Relaxed structures: Pm-3m KMgH3(100) on Fm-3m LiF(100)

2 cells of KMgH3(100) on 4 of LiF(100), with [01-1] along [011]; the film is strained by −0.2% and −0.2% in the plane and +0.2% along its normal. The learned potential PET-MAD placed the film on the substrate, for up to three pairs of terminations. DFT then relaxed up to 6 Å on each side of the interface, with the rest of the substrate held and the rest of the film rigid, and the same atoms of each slab alone.

The interface (36 F, 30 H, 10 K, 36 Li and 10 Mg atoms), relaxed in r2SCAN+rVV10:
122
Lattice="5.6093 0 0 0 5.6093 0 0 0 51.2" pbc="T T F"
F 1.407 1.402 6.503
F 4.212 1.402 6.503
F 1.407 4.207 6.503
F 4.212 4.207 6.503
Li 0.002 2.803 6.585
Li 2.806 2.803 6.585
Li 0.002 5.607 6.585
Li 2.806 5.607 6.585
F 0.003 0 8.529
F 2.807 0 8.529
Li 1.407 1.404 8.519
Li 4.211 1.404 8.519
F 0.003 2.804 8.529
F 2.807 2.804 8.529
Li 1.407 4.209 8.519
Li 4.211 4.209 8.519
Li 0 0 10.518
Li 2.805 0 10.518
F 1.402 1.402 10.518
F 4.207 1.402 10.518
Li 0 2.805 10.518
Li 2.805 2.805 10.518
F 1.402 4.207 10.518
F 4.207 4.207 10.518
F 0 0 12.502
F 2.805 0 12.502
Li 1.402 1.402 12.502
Li 4.207 1.402 12.502
F 0 2.805 12.502
F 2.805 2.805 12.502
Li 1.402 4.207 12.502
Li 4.207 4.207 12.502
Li 0 0 14.485
Li 2.805 0 14.485
F 1.402 1.402 14.485
F 4.207 1.402 14.485
Li 0 2.805 14.485
Li 2.805 2.805 14.485
F 1.402 4.207 14.485
F 4.207 4.207 14.485
F 0 0 16.468
F 2.805 0 16.468
Li 1.402 1.402 16.468
Li 4.207 1.402 16.468
F 0 2.805 16.468
F 2.805 2.805 16.468
Li 1.402 4.207 16.468
Li 4.207 4.207 16.468
Li 2.803 0 18.446
Li 5.606 2.804 18.446
Li 5.607 0.001 18.457
F 1.406 1.398 18.457
F 4.202 1.398 18.457
Li 2.803 2.805 18.466
F 1.407 4.213 18.457
F 4.202 4.212 18.458
F 5.608 0.001 20.443
F 2.803 2.805 20.446
F 5.609 2.805 20.391
F 2.803 0.002 20.483
Li 1.395 1.368 20.459
Li 4.21 1.369 20.462
Li 1.396 4.243 20.457
Li 4.21 4.242 20.459
Li 0.002 2.81 22.19
Li 2.801 2.806 22.358
Li 2.803 0 22.479
F 1.393 1.447 22.495
F 4.212 1.449 22.493
F 1.394 4.165 22.489
F 4.211 4.164 22.487
Li 5.606 5.606 22.804
K 5.579 2.785 24.819
H 5.587 5.595 24.761
Mg 5.584 5.591 26.637
H 1.382 1.456 26.757
H 4.172 1.456 26.754
H 1.384 4.116 26.753
H 4.174 4.116 26.753
Mg 2.778 2.786 26.977
K 2.779 5.592 28.718
H 5.583 5.591 28.721
H 2.778 2.787 28.839
K 5.583 2.786 28.766
H 1.376 1.385 30.762
H 4.181 1.385 30.762
Mg 2.778 2.787 30.762
H 1.376 4.19 30.762
H 4.181 4.19 30.762
Mg 5.583 5.592 30.762
H 2.778 2.787 32.753
K 5.583 2.787 32.753
K 2.778 5.592 32.753
H 5.583 5.592 32.753
H 1.376 1.385 34.745
H 4.181 1.385 34.745
Mg 2.778 2.787 34.745
H 1.376 4.19 34.745
H 4.181 4.19 34.745
Mg 5.583 5.592 34.745
H 2.778 2.787 36.736
K 5.583 2.787 36.736
K 2.778 5.592 36.736
H 5.583 5.592 36.736
H 1.376 1.385 38.727
H 4.181 1.385 38.727
Mg 2.778 2.787 38.727
H 1.376 4.19 38.727
H 4.181 4.19 38.727
Mg 5.583 5.592 38.727
H 5.582 5.593 40.641
K 2.778 5.592 40.723
H 2.776 2.788 40.756
K 5.579 2.786 40.761
Mg 5.583 5.588 42.501
H 1.367 1.305 42.707
H 4.189 1.306 42.714
H 1.362 4.264 42.713
H 4.185 4.265 42.706
Mg 2.777 2.784 42.864
H 2.773 2.78 44.743
K 2.778 5.588 44.682

The strained slab of Pm-3m KMgH3(100) alone (30 H, 10 K and 10 Mg atoms), relaxed in r2SCAN+rVV10:
50
Lattice="5.6093 0 0 0 5.6093 0 0 0 33.6" pbc="T T F"
K 5.581 2.787 6.847
H 5.58 5.591 6.78
Mg 5.581 5.592 8.67
H 1.379 1.464 8.806
H 4.17 1.463 8.803
H 1.381 4.112 8.804
H 4.173 4.112 8.806
Mg 2.776 2.788 9.043
K 5.579 2.789 10.819
K 2.777 5.595 10.775
H 5.582 5.593 10.772
H 2.777 2.789 10.898
H 1.376 1.387 12.816
H 4.18 1.387 12.816
Mg 2.778 2.789 12.816
H 1.376 4.192 12.816
H 4.18 4.192 12.816
Mg 5.583 5.594 12.816
H 2.778 2.789 14.807
K 5.583 2.789 14.807
K 2.778 5.594 14.807
H 5.583 5.594 14.807
H 1.376 1.387 16.799
H 4.18 1.387 16.799
Mg 2.778 2.789 16.799
H 1.376 4.192 16.799
H 4.18 4.192 16.799
Mg 5.583 5.594 16.799
H 2.778 2.789 18.79
K 5.583 2.789 18.79
K 2.778 5.594 18.79
H 5.583 5.594 18.79
H 1.376 1.387 20.781
H 4.18 1.387 20.781
Mg 2.778 2.789 20.781
H 1.376 4.192 20.781
H 4.18 4.192 20.781
Mg 5.583 5.594 20.781
H 5.581 5.595 22.695
H 2.776 2.79 22.81
K 5.579 2.788 22.815
K 2.778 5.594 22.777
Mg 5.583 5.59 24.555
H 1.367 1.307 24.761
H 4.189 1.308 24.768
H 1.362 4.266 24.767
H 4.185 4.267 24.76
Mg 2.777 2.786 24.918
K 2.778 5.59 26.736
H 2.773 2.782 26.797
